Relaxed point defects in MgSiO3 (Pnma)

Each is one defect in a periodic cell, named by the atoms that it adds and removes. Nearby atoms may have rearranged, and its site needn't be the most stable one. Unless it was free, the lattice is the bulk crystal's, which may come from another functional.

One O vacancy (Mg16O47Si16, charge +2), loosely relaxed in r2SCAN:
79
Lattice="0 0 9.5481 -4.9336 -6.8988 4.7741 4.9336 -6.8988 4.7741" pbc="T T T"
Si 2.433 -3.461 2.422
Mg -0.28 -1.71 2.455
O 0.978 -3.078 3.301
O -1.475 -3.107 3.854
O -0.142 -5.208 4.24
Si 0.046 -3.469 4.734
Mg -2.178 -5.211 4.781
Mg 2.75 -5.195 4.836
O 0.178 -1.732 5.25
O 1.474 -6.56 5.701
O -3.457 -6.524 5.712
O 1.52 -3.822 5.685
O -0.994 -6.543 6.224
O 3.928 -6.538 6.216
O -0.874 -3.878 6.179
O -2.297 -8.634 6.667
O 2.644 -8.619 6.709
Si -2.233 -3.505 7.012
Si -2.47 -6.913 7.146
Mg 0.334 -5.242 7.089
Si 2.465 -10.335 7.17
Si 2.475 -6.893 7.168
Mg -0.232 -1.662 7.221
Mg -0.295 -8.59 7.278
O 2.314 -5.153 7.652
O -2.657 -5.085 7.654
O 0.99 -9.977 8.105
O -3.956 -7.218 8.08
O 0.989 -7.233 8.096
O 1.018 -3.056 8.11
O -1.498 -9.981 8.634
O -1.492 -7.236 8.607
O 3.458 -7.23 8.625
O -1.541 -3.064 8.555
O -0.175 -5.153 9.044
O -0.165 -12.055 9.094
Mg -2.747 -8.608 9.481
Mg 2.176 -8.61 9.455
Si -4.93 -6.901 9.549
Si -0.012 -6.886 9.544
Si 0.01 -3.447 9.545
Si -0.001 -13.793 9.553
Si -0.014 -10.332 9.559
Mg 2.702 -5.265 9.615
Mg -2.203 -5.149 9.609
O 0.157 -8.616 10.02
O 0.153 -1.727 10.03
O 1.452 -6.557 10.506
O -3.473 -6.514 10.471
O 1.485 -3.828 10.479
O 1.488 -10.695 10.562
O -0.938 -10.674 11.048
O -0.995 -6.539 11.005
O 3.931 -6.548 10.992
O -1.025 -3.81 10.962
O 2.63 -8.682 11.434
O -2.335 -8.609 11.443
Mg 0.275 -12.142 11.844
Mg 0.265 -5.147 11.824
Si -2.459 -10.345 11.911
Mg -0.394 -8.509 11.937
Si -2.488 -6.877 11.921
Si 2.454 -6.918 11.944
O -2.654 -5.156 12.389
O 2.25 -5.212 12.448
O 1.013 -7.426 12.893
O -3.946 -7.223 12.872
O -1.339 -9.91 13.359
O 3.475 -7.258 13.37
O -1.488 -7.249 13.386
O -0.175 -11.991 13.825
Mg -2.756 -8.618 14.245
Mg 2.246 -8.544 14.328
Si -0.006 -6.911 14.311
Si -0.153 -10.376 14.546
O 0.183 -8.677 14.816
O 1.439 -10.676 15.19
O -1.04 -10.774 15.874
Mg 0.268 -12.141 16.701

One O vacancy (Mg16O47Si16, charge -2), loosely relaxed in r2SCAN:
79
Lattice="0 0 9.5481 -4.9336 -6.8988 4.7741 4.9336 -6.8988 4.7741" pbc="T T T"
Mg -0.307 -1.843 2.429
O 1.01 -3.126 3.343
O -1.468 -3.069 3.829
O -0.16 -5.173 4.256
Si 0.01 -6.884 4.786
Si 0.014 -3.465 4.787
Si -0.018 -0.054 4.764
Mg -2.153 -5.171 4.918
Mg 2.78 -5.175 4.852
O 0.152 -1.749 5.335
O -3.479 -6.538 5.612
O 1.519 -6.53 5.698
O 1.523 -3.817 5.7
O -0.938 -6.531 6.193
O 3.964 -6.51 6.244
O -0.933 -3.817 6.196
O -2.299 -8.645 6.68
O 2.648 -8.605 6.667
Mg 0.256 -5.181 7.126
Si -2.533 -6.913 7.231
Si 2.484 -6.887 7.176
Mg -0.305 -8.54 7.271
Mg -0.296 -1.792 7.268
O 2.288 -5.173 7.661
O 0.976 -9.968 8.028
O 0.993 -7.226 8.096
O 0.999 -3.113 8.099
O -4.076 -7.486 8.155
O -1.472 -10.014 8.616
O -1.375 -7.455 8.719
O 3.393 -7.237 8.669
O -1.381 -2.89 8.703
O -0.192 -12.072 9.01
Mg -2.41 -5.198 9.14
O -0.279 -5.17 9.069
Si 0.005 -10.355 9.525
Mg -2.775 -8.666 9.49
Mg 2.193 -8.684 9.5
Si -0.011 -6.916 9.582
Mg 2.788 -5.176 9.606
Si -0.014 -3.436 9.575
O 0.241 -8.645 10.07
O 0.234 -1.703 10.064
O 1.456 -10.711 10.374
O -3.429 -6.53 10.439
O 1.464 -6.498 10.496
O 1.466 -3.843 10.494
O -0.97 -10.728 11.016
O 3.948 -6.505 10.982
O -0.944 -6.577 11.068
O -0.943 -3.763 11.062
O -2.288 -8.634 11.441
O 2.641 -8.596 11.457
Mg 0.456 -12.056 11.808
Si -2.45 -10.359 11.946
Si -2.463 -6.882 11.908
Si 2.477 -6.885 11.939
Mg 0.295 -5.172 11.856
Si -2.465 -3.466 11.905
Si 2.427 -10.33 12.029
Mg -0.307 -8.521 11.981
O -2.633 -5.175 12.439
O 2.313 -5.175 12.43
O -3.957 -7.274 12.811
O 0.873 -9.766 12.937
O 1.008 -7.227 12.892
O -1.532 -10.007 13.433
O -1.468 -7.281 13.382
O 3.461 -7.231 13.398
O -0.093 -12.073 13.772
Si -0.012 -10.298 14.316
Mg -2.745 -8.578 14.264
Mg 2.156 -8.571 14.268
O 0.153 -8.604 14.886
O 1.51 -10.724 15.215
O -0.99 -10.746 15.751
Mg 0.31 -12.072 16.61
Si -2.454 -10.36 16.711
Si 0.002 -13.79 19.08

One O vacancy (Mg40O119Si40), relaxed in r2SCAN:
199
Lattice="4.9336 6.8988 -9.5481 4.9336 -6.8988 -9.5481 -9.8671 6.8988 -4.7741" pbc="T T T"
O 2.639 5.172 -21.983
Mg -0.287 5.169 -21.412
O 0.994 3.819 -20.546
O 0.991 6.519 -20.549
O 3.46 3.817 -20.033
O -1.474 6.526 -20.033
Mg 2.182 5.172 -19.169
Si 0.002 3.446 -19.096
Si 4.935 3.449 -19.097
Si 0.002 6.892 -19.097
Mg 7.685 1.719 -19.026
Mg -2.174 8.622 -19.021
O 0.173 5.171 -18.598
O 6.407 0.372 -18.159
O 1.475 3.076 -18.159
O 6.413 3.077 -18.161
O 1.474 7.269 -18.161
O 8.873 0.372 -17.649
O -0.993 3.074 -17.647
O 3.943 3.078 -17.645
O -0.991 7.27 -17.649
O -2.293 5.173 -17.208
O 2.638 5.173 -17.206
Mg 0.287 1.724 -16.78
Mg 5.22 1.724 -16.781
Mg 0.286 8.627 -16.786
Si 2.468 0.001 -16.708
Si 7.401 0 -16.709
Si -2.467 3.448 -16.71
Si 2.467 3.449 -16.708
Si -2.465 6.898 -16.71
Si -2.46 10.348 -16.715
Mg -0.285 5.172 -16.634
O -2.638 1.724 -16.208
O 2.296 1.724 -16.21
O 7.23 1.727 -16.211
O -2.634 8.624 -16.216
O 0.993 -0.371 -15.772
O 5.928 -0.37 -15.772
O -3.943 3.821 -15.775
O 0.992 3.819 -15.77
O 5.929 3.823 -15.774
O -3.939 6.527 -15.772
O 0.993 6.527 -15.773
O -3.937 10.719 -15.776
O 3.461 -0.37 -15.257
O -1.477 3.821 -15.259
O 3.46 3.821 -15.259
O -1.472 6.528 -15.26
O -0.174 1.725 -14.815
O 4.762 1.726 -14.819
O -0.171 8.624 -14.822
Mg 2.181 -1.723 -14.395
Mg 7.115 -1.726 -14.396
Mg -2.755 5.177 -14.4
Mg 2.179 5.173 -14.396
Si -0.001 0 -14.321
Si 4.935 0.001 -14.321
Si 4.935 3.45 -14.323
Si -0.007 3.45 -14.315
Si -4.935 6.898 -14.317
Si 0 6.9 -14.322
Mg -2.181 8.623 -14.252
Mg -2.18 1.73 -14.24
Mg 2.751 1.725 -14.246
O 0.172 -1.726 -13.824
O 5.107 -1.725 -13.824
O -4.762 5.174 -13.822
O 0.169 5.175 -13.823
O 5.107 5.173 -13.825
O -4.761 12.073 -13.827
O 6.409 -3.823 -13.386
O -3.461 0.372 -13.386
O 1.472 0.371 -13.385
O 6.408 0.371 -13.386
O -3.475 3.078 -13.389
O 1.47 3.078 -13.381
O 6.412 3.079 -13.391
O -3.462 7.275 -13.384
O 1.474 7.269 -13.387
O -3.458 9.978 -13.387
O -0.995 0.371 -12.869
O 3.941 0.372 -12.871
O -1.009 3.086 -12.865
O 3.942 3.078 -12.873
O -0.993 7.273 -12.874
O -0.994 9.974 -12.872
O 2.639 -1.724 -12.432
O -2.298 5.189 -12.44
O 2.638 5.173 -12.434
Mg -4.643 1.711 -12.013
Mg 0.278 1.732 -12.008
Mg 5.222 1.725 -12.007
Mg -4.652 8.625 -12.015
Mg 0.287 8.622 -12.009
Si 2.467 -3.45 -11.935
Mg -0.286 -1.725 -11.862
Mg 4.647 -1.72 -11.863
Si -2.468 -0.006 -11.935
Si 2.466 0.002 -11.934
Si 2.466 3.449 -11.934
Si -2.505 3.463 -11.91
Mg -0.292 5.167 -11.86
Mg 4.648 5.172 -11.864
Si -2.467 6.899 -11.937
Si 2.466 6.897 -11.936
Si -2.468 10.346 -11.936
Mg -5.184 5.092 -11.844
O -2.648 1.722 -11.432
O 2.293 1.725 -11.437
O -2.646 8.618 -11.435
O 0.993 -3.078 -10.999
O 0.992 -0.371 -10.998
O 0.992 3.821 -10.995
O -3.938 6.491 -11
O 0.993 6.526 -10.999
O 3.457 -3.078 -10.482
O -1.474 -0.373 -10.484
O 3.46 -0.372 -10.484
O -6.401 3.83 -10.5
O -1.478 3.829 -10.474
O 3.46 3.822 -10.487
O -6.407 6.532 -10.48
O -1.471 6.53 -10.485
O 3.46 6.526 -10.486
O -6.405 10.717 -10.485
O -5.102 1.721 -10.055
O -5.1 8.619 -10.051
O 4.757 -5.174 -10.048
O -0.174 1.727 -10.044
O 4.762 1.727 -10.047
O -0.17 8.624 -10.046
Si 4.931 -3.449 -9.554
Mg 2.181 -1.72 -9.62
Si -4.909 3.449 -9.57
Si 4.935 3.45 -9.551
Mg -2.745 5.178 -9.613
Mg 2.181 5.173 -9.621
Si -4.933 6.896 -9.552
Si 0 0 -9.548
Mg -2.183 1.727 -9.477
Mg 2.753 1.725 -9.475
Si 0.003 3.45 -9.54
Si 0.001 6.898 -9.548
Mg -7.113 8.618 -9.477
Mg -2.179 8.622 -9.474
O 0.172 -1.727 -9.051
O -4.751 5.179 -9.054
O 0.174 5.176 -9.046
O 1.475 0.369 -8.614
O -3.449 3.078 -8.611
O 1.477 3.077 -8.61
O -3.457 7.27 -8.614
O 3.953 -3.81 -8.087
O -0.993 0.371 -8.098
O 3.938 0.382 -8.103
O -5.92 3.081 -8.111
O -0.986 3.078 -8.09
O 3.942 3.082 -8.099
O -5.923 7.269 -8.097
O -0.992 7.271 -8.097
O 2.645 -1.726 -7.66
O -7.224 5.175 -7.661
O -2.292 5.175 -7.654
O 2.638 5.175 -7.658
Si 2.463 -3.447 -7.166
Si -2.467 -0.001 -7.161
Si 2.478 -0.004 -7.162
Mg 0.292 1.719 -7.234
Si -2.46 3.448 -7.156
Si 2.468 3.448 -7.161
Si -7.398 6.899 -7.16
Mg -0.286 -1.723 -7.088
Mg -5.216 5.171 -7.09
Mg -0.284 5.174 -7.084
O -2.638 1.723 -6.662
O 2.299 1.725 -6.663
O 0.997 -0.373 -6.224
O -3.937 3.82 -6.224
O 0.996 3.821 -6.222
O -8.874 6.526 -6.226
O -1.472 -0.373 -5.711
O -6.404 3.819 -5.714
O -1.472 3.821 -5.707
O -6.407 6.526 -5.709
O -0.171 1.724 -5.271
Mg 2.182 -1.721 -4.848
Si 0.002 -0.001 -4.774
Si -4.932 3.448 -4.774
Si 0.002 3.448 -4.773
Mg -7.685 5.173 -4.85
Mg -2.179 1.722 -4.699
O 1.474 0.371 -3.835
O -3.459 3.077 -3.837
O -0.992 0.37 -3.323
O -0.992 3.078 -3.322
Mg 0.287 1.723 -2.462
O -2.639 1.723 -1.89
Si 0 -0.001 -0.003

One O vacancy (Mg40O119Si40, charge -1, atomic moments summing to 0.7 μB), relaxed in r2SCAN:
199
Lattice="4.9336 6.8988 -9.5481 4.9336 -6.8988 -9.5481 -9.8671 6.8988 -4.7741" pbc="T T T"
O 2.641 5.173 -21.985
Mg -0.29 5.166 -21.414
O 0.996 3.815 -20.549
O 0.997 6.49 -20.542
O 3.46 3.818 -20.035
O -1.482 6.498 -20.042
Mg 2.178 5.176 -19.17
Si 0.003 3.445 -19.1
Si 4.935 3.451 -19.096
Si -0.009 6.887 -19.102
Mg 7.684 1.722 -19.017
Mg -2.184 8.654 -19.039
O 0.169 5.169 -18.596
O 6.41 0.371 -18.167
O 1.476 3.084 -18.162
O 6.418 3.083 -18.165
O 1.481 7.268 -18.163
O -0.994 3.079 -17.655
O 3.935 3.075 -17.652
O 8.877 0.379 -17.645
O -0.99 7.262 -17.638
O -2.297 5.178 -17.216
O 2.638 5.173 -17.207
Mg 0.289 1.732 -16.784
Mg 5.213 1.729 -16.78
Mg 0.299 8.636 -16.809
Si 7.399 -0.002 -16.711
Si 2.464 3.45 -16.708
Si -2.469 3.452 -16.719
Si -2.461 6.906 -16.716
Si -2.469 10.354 -16.716
Mg -0.29 5.181 -16.634
O -2.649 1.733 -16.207
O 2.298 1.728 -16.208
O 7.214 1.713 -16.224
O -2.637 8.632 -16.215
O 0.993 -0.364 -15.77
O 5.921 -0.376 -15.777
O -3.959 3.831 -15.818
O 0.987 3.82 -15.776
O 5.864 3.803 -15.804
O -3.933 6.533 -15.773
O 0.996 6.528 -15.773
O -3.937 10.727 -15.773
O 3.458 -0.371 -15.26
O -1.467 3.837 -15.281
O -1.472 6.538 -15.259
O 3.439 3.818 -15.25
O -0.174 1.731 -14.821
O 4.753 1.721 -14.817
O -0.16 8.636 -14.84
Mg 2.18 -1.72 -14.4
Mg 7.113 -1.733 -14.403
Mg -2.757 5.173 -14.427
Mg 2.175 5.18 -14.399
Si 0.005 0.006 -14.318
Si 4.934 0.001 -14.328
Si -0.01 3.459 -14.323
Si 4.923 3.45 -14.33
Si -4.93 6.898 -14.308
Si 0.002 6.912 -14.322
Mg -2.173 8.628 -14.255
Mg -2.173 1.703 -14.243
Mg 2.747 1.727 -14.248
O 0.174 -1.72 -13.823
O 5.109 -1.725 -13.826
O -4.75 5.177 -13.821
O 0.183 5.184 -13.827
O 5.101 5.174 -13.825
O -4.767 12.072 -13.828
O -3.455 3.061 -13.506
O 6.413 -3.825 -13.4
O -3.463 0.356 -13.397
O 1.478 0.372 -13.386
O 6.41 0.378 -13.393
O 1.463 3.077 -13.382
O 6.386 3.076 -13.378
O -3.471 7.303 -13.382
O 1.483 7.275 -13.391
O -3.453 9.983 -13.391
O -0.988 0.37 -12.875
O 3.944 0.366 -12.87
O -1.01 3.093 -12.881
O 3.931 3.075 -12.874
O -0.979 7.331 -12.887
O -0.989 9.989 -12.874
O -2.211 5.261 -12.518
O 2.64 -1.726 -12.436
O 2.641 5.174 -12.438
Mg -4.626 1.746 -11.986
Mg 0.267 1.747 -12
Mg 5.222 1.726 -12.014
Si -2.509 3.502 -11.959
Si -2.448 6.901 -11.951
Mg -4.642 8.615 -12.017
Mg 0.294 8.64 -12.005
Si 2.47 -3.448 -11.934
Mg -0.287 -1.722 -11.861
Mg 4.645 -1.701 -11.869
Si -2.472 -0.01 -11.93
Si 2.464 0.002 -11.933
Si 2.467 3.448 -11.935
Mg -0.278 5.157 -11.855
Mg 4.647 5.176 -11.861
Si 2.466 6.898 -11.937
Si -2.466 10.347 -11.938
Mg -5.083 4.95 -11.809
O -2.64 1.679 -11.45
O 2.292 1.721 -11.436
O -2.638 8.619 -11.436
O 0.993 -3.078 -11
O 1 -0.377 -10.997
O 1.007 3.815 -10.996
O -3.923 6.468 -10.997
O 0.993 6.526 -11.006
O 3.458 -3.076 -10.481
O -1.458 -0.394 -10.487
O 3.467 -0.374 -10.487
O -6.553 3.791 -10.451
O -1.427 3.829 -10.459
O 3.465 3.822 -10.489
O -6.404 6.539 -10.474
O -1.468 6.527 -10.482
O 3.46 6.52 -10.489
O -6.402 10.712 -10.49
O 4.733 -5.178 -10.061
O 4.763 1.73 -10.055
O -5.091 8.617 -10.055
O -5.127 1.67 -10.042
O -0.169 1.717 -10.036
O -0.166 8.626 -10.045
Si 4.942 -3.454 -9.575
Mg 2.19 -1.717 -9.609
Si 4.936 3.448 -9.552
Si -4.949 3.472 -9.566
Mg -2.785 5.112 -9.644
Mg 2.188 5.175 -9.624
Si 4.931 -6.895 -9.548
Si 0.001 -0.002 -9.547
Mg 2.759 1.712 -9.472
Mg -2.196 1.761 -9.505
Si 0.011 3.453 -9.531
Si -4.929 6.894 -9.538
Si -0.001 6.894 -9.549
Mg -7.104 8.609 -9.48
Mg -2.176 8.623 -9.477
O 0.178 -1.73 -9.049
O -4.779 5.248 -8.973
O 0.199 5.18 -9.04
O 1.477 0.359 -8.609
O -3.435 3.077 -8.572
O 1.486 3.071 -8.613
O -3.46 7.305 -8.603
O 3.971 -3.797 -8.065
O -0.988 0.362 -8.093
O 3.932 0.398 -8.115
O -5.928 3.087 -8.102
O -0.964 3.082 -8.071
O 3.95 3.082 -8.099
O -5.949 7.312 -8.095
O -0.988 7.275 -8.097
O 2.658 -1.725 -7.654
O -7.235 5.182 -7.655
O -2.288 5.18 -7.665
O 2.64 5.171 -7.666
Si 2.441 -3.438 -7.151
Si -2.468 0.006 -7.165
Si 2.504 -0.02 -7.16
Mg 0.302 1.704 -7.237
Si -2.453 3.448 -7.155
Si 2.473 3.444 -7.162
Si -7.4 6.91 -7.161
Si -2.468 6.9 -7.172
Mg -0.296 -1.707 -7.092
Mg -5.227 5.175 -7.054
Mg -0.286 5.171 -7.09
O 2.3 1.722 -6.666
O -2.628 1.719 -6.649
O 1.002 -0.376 -6.221
O -3.928 3.833 -6.209
O 1 3.823 -6.225
O -8.876 6.532 -6.228
O -1.468 -0.377 -5.713
O -6.405 3.829 -5.713
O -1.469 3.825 -5.705
O -6.407 6.532 -5.709
O -0.171 1.723 -5.276
Mg 2.169 -1.686 -4.839
Si -0.002 0 -4.777
Si 0.005 3.448 -4.778
Si -4.928 3.452 -4.776
Mg -7.692 5.181 -4.849
Mg -2.177 1.728 -4.695
O 1.466 0.373 -3.837
O -3.459 3.077 -3.832
O -0.994 0.373 -3.325
O -0.994 3.074 -3.328
Mg 0.286 1.726 -2.466
O -2.637 1.725 -1.887

One O vacancy (Mg40O119Si40, charge +1, atomic moments summing to 0.4 μB), relaxed in r2SCAN:
199
Lattice="4.9336 6.8988 -9.5481 4.9336 -6.8988 -9.5481 -9.8671 6.8988 -4.7741" pbc="T T T"
O 2.636 5.175 -21.977
Mg -0.289 5.173 -21.408
O 0.984 6.551 -20.554
O 0.993 3.823 -20.546
O 3.458 3.818 -20.032
O -1.473 6.541 -20.028
Mg 2.186 5.171 -19.168
Si 0.004 3.448 -19.098
Si 4.936 3.45 -19.097
Si 0.003 6.898 -19.092
Mg 7.683 1.715 -19.032
Mg -2.208 8.579 -19.024
O 0.175 5.177 -18.602
O 6.403 0.373 -18.154
O 1.476 3.075 -18.162
O 6.418 3.078 -18.159
O 1.469 7.277 -18.163
O 8.865 0.372 -17.652
O -0.99 3.072 -17.652
O -0.999 7.277 -17.653
O 3.948 3.08 -17.645
O -2.291 5.173 -17.204
O 2.641 5.176 -17.209
Mg 0.292 1.721 -16.79
Mg 5.218 1.72 -16.78
Mg 0.288 8.588 -16.751
Si 2.47 0.003 -16.701
Si 7.398 0.001 -16.711
Si -2.463 3.447 -16.711
Si 2.474 3.45 -16.712
Si -2.471 6.897 -16.703
Si -2.485 10.346 -16.689
Mg -0.283 5.174 -16.637
O -2.636 1.722 -16.221
O 2.299 1.724 -16.215
O 7.235 1.734 -16.21
O -2.651 8.621 -16.201
O 0.998 -0.37 -15.768
O 5.93 -0.366 -15.769
O -3.934 3.819 -15.76
O 1.001 3.823 -15.778
O 5.95 3.828 -15.761
O -3.941 6.522 -15.766
O 0.99 6.537 -15.779
O -3.947 10.722 -15.768
O 3.462 -0.367 -15.254
O -1.469 3.812 -15.257
O 3.471 3.823 -15.265
O -1.471 6.528 -15.261
O -0.161 1.722 -14.829
O 4.769 1.726 -14.816
O -0.177 8.622 -14.807
Mg 2.182 -1.726 -14.389
Mg 7.114 -1.727 -14.393
Mg -2.758 5.181 -14.413
Mg 2.192 5.175 -14.395
Si 0.004 0.003 -14.321
Si 4.932 -0.003 -14.317
Mg -2.176 1.703 -14.274
Si 0.023 3.444 -14.34
Si 4.939 3.45 -14.317
Si 0.001 6.895 -14.321
Mg 2.76 1.721 -14.249
Mg -2.185 8.621 -14.242
O 0.169 -1.723 -13.824
O 5.104 -1.726 -13.825
O -4.761 5.174 -13.819
O 0.177 5.17 -13.831
O 5.103 5.175 -13.825
O -4.763 12.076 -13.822
O 6.407 -3.818 -13.383
O -3.46 0.375 -13.382
O 1.472 0.373 -13.381
O 6.4 0.363 -13.375
O -3.456 3.081 -13.356
O 1.489 3.079 -13.396
O 6.419 3.078 -13.384
O -3.46 7.263 -13.376
O 1.473 7.27 -13.385
O -3.466 9.975 -13.379
O -1.001 0.381 -12.871
O 3.938 0.371 -12.87
O -0.954 3.058 -12.888
O 3.948 3.082 -12.869
O -0.992 7.255 -12.866
O -0.998 9.972 -12.865
O 2.638 -1.724 -12.427
O -2.296 5.153 -12.442
O 2.637 5.177 -12.431
Mg -4.648 1.682 -12.019
Mg 0.312 1.703 -12.007
Mg 5.21 1.719 -12.002
Si -2.362 3.428 -12.002
Mg -4.654 8.643 -12.023
Mg 0.289 8.623 -12.01
Si 2.467 -3.448 -11.933
Mg -0.284 -1.729 -11.86
Mg 4.649 -1.73 -11.862
Si -2.466 -0.006 -11.938
Si 2.471 -0.001 -11.931
Si 2.468 3.453 -11.938
Mg -5.267 5.197 -11.876
Mg -0.261 5.215 -11.866
Mg 4.645 5.177 -11.864
Si -2.467 6.893 -11.934
Si 2.471 6.903 -11.937
Si -2.468 10.345 -11.932
O 2.3 1.728 -11.437
O -2.654 1.767 -11.432
O -2.653 8.607 -11.431
O 0.994 -3.076 -10.995
O 0.987 -0.364 -11
O 0.979 3.824 -11.004
O -3.926 6.443 -10.987
O 1.003 6.536 -10.991
O 3.461 -3.081 -10.474
O -1.485 -0.36 -10.486
O 3.458 -0.37 -10.479
O -1.514 3.831 -10.502
O 3.455 3.823 -10.484
O -6.352 3.857 -10.496
O -6.408 6.527 -10.484
O -1.465 6.529 -10.493
O 3.463 6.533 -10.485
O -6.405 10.718 -10.485
O -0.18 1.735 -10.052
O -5.108 1.762 -10.051
O -5.098 8.61 -10.055
O 4.768 -5.168 -10.035
O 4.76 1.724 -10.037
O -0.17 8.626 -10.045
Mg 2.174 -1.721 -9.625
Mg -2.725 5.213 -9.584
Mg 2.181 5.178 -9.621
Si -4.938 6.896 -9.552
Si 4.932 6.897 -9.551
Si 4.932 -3.443 -9.545
Si -0.004 0.005 -9.548
Si 4.931 0 -9.545
Mg -2.188 1.734 -9.475
Mg 2.749 1.731 -9.476
Si 0 3.451 -9.549
Si 4.927 3.453 -9.546
Si 0.003 6.905 -9.547
Mg -7.116 8.628 -9.477
Mg -2.178 8.625 -9.472
Si -5.007 3.436 -9.438
O 0.167 -1.722 -9.053
O -4.75 5.149 -9.054
O 0.162 5.174 -9.055
O 1.471 0.377 -8.613
O -3.473 3.091 -8.641
O 1.466 3.081 -8.611
O -3.458 7.254 -8.62
O 3.972 -3.8 -8.067
O -0.995 0.377 -8.101
O 3.943 0.366 -8.087
O -5.942 3.059 -8.059
O -1.008 3.081 -8.11
O 3.932 3.082 -8.1
O -5.917 7.255 -8.098
O -0.996 7.269 -8.099
O 2.625 -1.724 -7.66
O -7.225 5.168 -7.657
O 2.635 5.177 -7.654
O -2.292 5.174 -7.643
Si 2.465 -3.45 -7.168
Si -2.462 0 -7.164
Si 2.456 0.008 -7.162
Mg 0.279 1.733 -7.234
Si -2.468 3.454 -7.154
Si 2.462 3.452 -7.161
Si -7.403 6.896 -7.165
Mg -0.281 -1.728 -7.086
Mg -5.225 5.195 -7.062
Mg -0.281 5.179 -7.084
O -2.641 1.732 -6.671
O 2.292 1.727 -6.664
O 0.991 -0.368 -6.224
O -3.95 3.817 -6.232
O 0.991 3.821 -6.225
O -8.872 6.528 -6.223
O -1.475 -0.365 -5.712
O -6.416 3.821 -5.7
O -1.476 3.818 -5.709
O -6.408 6.531 -5.709
O -0.173 1.727 -5.269
Mg 2.17 -1.713 -4.847
Si -0.002 0.004 -4.774
Si -4.938 3.449 -4.77
Si -0.001 3.45 -4.771
Mg -7.687 5.177 -4.842
Mg -2.183 1.728 -4.701
O 1.479 0.367 -3.841
O -3.462 3.083 -3.838
O -0.99 0.373 -3.323
O -0.992 3.083 -3.318
Mg 0.285 1.727 -2.458
O -2.635 1.728 -1.893
